Relaxed surfaces of IrGe (Pnma)

Miller indices refer to the conventional cell with roughly a = 5.6 Å, b = 3.5 Å, c = 6.3 Å. A slab's termination, or an adsorbate's site, needn't be the most stable one. Unless it was free, the lattice is the bulk crystal's, which may come from another functional.

A (011) slab with H added as an adsorbate (Ge24HIr24), relaxed in RPBE with the first 24 atoms held:
49
Lattice="5.6316 7.3345 0 -5.6316 7.3345 0 0 0 22.7024" pbc="T T F"
Ge -1.057 4.693 6.125
Ge -1.759 8.36 6.125
Ge 3.873 8.36 6.125
Ge -1.057 12.028 6.125
Ir 0.047 2.597 6.884
Ir -2.863 6.264 6.884
Ir 2.768 6.264 6.884
Ir 0.047 9.931 6.884
Ir -0.04 6.764 7.049
Ir -2.776 10.431 7.049
Ir 2.856 10.431 7.049
Ir -0.04 14.098 7.049
Ge 1.106 4.671 7.943
Ge -3.922 8.339 7.943
Ge 1.71 8.339 7.943
Ge 1.106 12.006 7.943
Ge -1.162 2.779 9.032
Ge -1.654 6.447 9.032
Ge 3.977 6.447 9.032
Ge -1.162 10.114 9.032
Ir -0.018 0.759 10.006
Ir -2.798 4.426 10.006
Ir 2.833 4.426 10.006
Ir -0.018 8.094 10.006
Ir 0.016 4.789 10.195
Ir -2.836 8.458 10.214
Ir 2.798 8.455 10.201
Ir 0.017 12.109 10.207
Ge 1.152 2.76 11.141
Ge -3.976 6.425 11.162
Ge 1.662 6.428 11.163
Ge 1.143 10.092 11.167
Ge -1.115 8.23 12.246
Ge -1.713 4.553 12.262
Ge 4.529 8.228 12.258
Ge -1.699 11.875 12.251
Ir 0.033 6.141 13.139
Ir 2.756 9.805 13.121
Ir 0.039 13.458 13.146
Ir -0.022 2.962 13.286
Ir -2.773 6.634 13.307
Ir 2.875 6.627 13.313
Ir -2.825 9.819 13.305
Ir -0.025 10.282 13.439
Ge 1.733 4.566 14.079
Ge -4.582 8.195 14.083
Ge 1.083 8.177 14.087
Ge 1.775 11.882 14.103
H -1.506 10.003 14.443
